Relaxed crystal structures

Ti4CN (R-3m), relaxed in r2SCAN:
{"group": "R-3m", "cell": {"a": 3.045, "c": 28.753}, "sites": [["Ti", "6c", 0, 0, 0.128], ["Ti", "6c", 0, 0, 0.3732], ["C", "3a", 0, 0, 0], ["N", "3b", 0, 0, 0.5]]}

ZrTi2VC4 (Cmmm), relaxed in r2SCAN:
{"group": "Cmmm", "cell": {"a": 6.2, "b": 8.759, "c": 3.1}, "sites": [["Zr", "2a", 0, 0, 0], ["Ti", "4f", 0.25, 0.25, 0.5], ["V", "2b", 0.5, 0, 0], ["C", "4h", 0.2679, 0, 0.5], ["C", "4i", 0, 0.2591, 0]]}
